Relaxed crystal structures

Fe2CoNiAs8 (P-1), relaxed in r2SCAN:
{"group": "P-1", "cell": {"a": 5.928, "b": 5.992, "c": 5.998, "alpha": 61.38, "beta": 89.96, "gamma": 89.97}, "sites": [["Fe", "1a", 0, 0, 0], ["Fe", "1e", 0.5, 0.5, 0], ["Co", "1f", 0.5, 0, 0.5], ["Ni", "1g", 0, 0.5, 0.5], ["As", "2i", 0.135, 0.9133, 0.4038], ["As", "2i", 0.1374, 0.4048, 0.9147], ["As", "2i", 0.3632, 0.9075, 0.911], ["As", "2i", 0.3699, 0.4081, 0.4051]]}

Fe2CoNiSb8 (P-1), relaxed in r2SCAN:
{"group": "P-1", "cell": {"a": 6.47, "b": 6.593, "c": 6.596, "alpha": 61.32, "beta": 89.97, "gamma": 89.99}, "sites": [["Fe", "1a", 0, 0, 0], ["Fe", "1e", 0.5, 0.5, 0], ["Co", "1f", 0.5, 0, 0.5], ["Ni", "1g", 0, 0.5, 0.5], ["Sb", "2i", 0.1431, 0.9051, 0.3996], ["Sb", "2i", 0.1441, 0.4005, 0.9058], ["Sb", "2i", 0.3566, 0.9025, 0.9033], ["Sb", "2i", 0.3617, 0.4007, 0.4001]]}

Fe4As5Se3 (P1), relaxed in r2SCAN:
{"group": "P1", "cell": {"a": 5.984, "b": 5.906, "c": 5.978, "alpha": 90.2, "beta": 114.9, "gamma": 89.81}, "sites": [["Fe", "1a", 0.27, 0, 0.275], ["Fe", "1a", 0.7684, 0.0018, 0.7728], ["Fe", "1a", 0.77, 0.5001, 0.2724], ["Fe", "1a", 0.2698, 0.5029, 0.7742], ["As", "1a", 0.362, 0.3668, 0.1825], ["Se", "1a", 0.6747, 0.6301, 0.8656], ["Se", "1a", 0.6762, 0.871, 0.3633], ["Se", "1a", 0.3601, 0.1306, 0.6815], ["As", "1a", 0.1766, 0.6351, 0.3672], ["As", "1a", 0.8686, 0.3606, 0.6733], ["As", "1a", 0.8717, 0.1441, 0.1748], ["As", "1a", 0.1707, 0.858, 0.8758]]}

FePt3Ga4 (R3), relaxed in r2SCAN:
{"group": "R3", "cell": {"a": 6.948, "c": 8.438}, "sites": [["Fe", "3a", 0, 0, 0.14], ["Pt", "9b", 0.3542, 0.4203, 0.2904], ["Ga", "3a", 0, 0, 0.8474], ["Ga", "9b", 0.2906, 0.8998, 0.0559]]}

Fe2NiRhAs8 (P-1), relaxed in r2SCAN:
{"group": "P-1", "cell": {"a": 5.993, "b": 6.054, "c": 6.061, "alpha": 61.51, "beta": 90.02, "gamma": 90.11}, "sites": [["Fe", "1a", 0, 0, 0], ["Fe", "1e", 0.5, 0.5, 0], ["Rh", "1f", 0.5, 0, 0.5], ["Ni", "1g", 0, 0.5, 0.5], ["As", "2i", 0.1257, 0.9116, 0.4013], ["As", "2i", 0.1362, 0.404, 0.9141], ["As", "2i", 0.3605, 0.9046, 0.9206], ["As", "2i", 0.367, 0.4211, 0.3988]]}

Fe2CoNiP8 (P1), relaxed in r2SCAN:
{"group": "P1", "cell": {"a": 5.618, "b": 5.58, "c": 5.628, "alpha": 90.11, "beta": 117.51, "gamma": 89.89}, "sites": [["Fe", "1a", 0.27, 0, 0.275], ["Ni", "1a", 0.7236, -0.0001, 0.7286], ["Fe", "1a", 0.7521, 0.5015, 0.2464], ["Co", "1a", 0.2415, 0.498, 0.7568], ["P", "1a", 0.3444, 0.3664, 0.1766], ["P", "1a", 0.6516, 0.6237, 0.8364], ["P", "1a", 0.655, 0.869, 0.3192], ["P", "1a", 0.3169, 0.1264, 0.6599], ["P", "1a", 0.1658, 0.6341, 0.3434], ["P", "1a", 0.8272, 0.3762, 0.6516], ["P", "1a", 0.8468, 0.1293, 0.1598], ["P", "1a", 0.1528, 0.8732, 0.8536]]}

Fe2NiRhSbAs7 (P1), relaxed in r2SCAN:
{"group": "P1", "cell": {"a": 6.058, "b": 6.123, "c": 6.117, "alpha": 61.76, "beta": 89.61, "gamma": 89.7}, "sites": [["Fe", "1a", 0, 0, 0], ["Fe", "1a", 0.515, 0.5233, -0.0162], ["Rh", "1a", 0.5043, 0.027, 0.4855], ["Ni", "1a", -0.0002, 0.5415, 0.4569], ["As", "1a", 0.1286, 0.941, 0.3858], ["As", "1a", 0.8781, 0.1184, 0.5875], ["Sb", "1a", 0.1418, 0.4268, 0.8865], ["As", "1a", 0.859, 0.6231, 0.0681], ["As", "1a", 0.365, 0.9234, 0.9081], ["As", "1a", 0.6443, 0.1147, 0.0681], ["As", "1a", 0.3732, 0.4482, 0.3775], ["As", "1a", 0.6365, 0.6079, 0.5804]]}
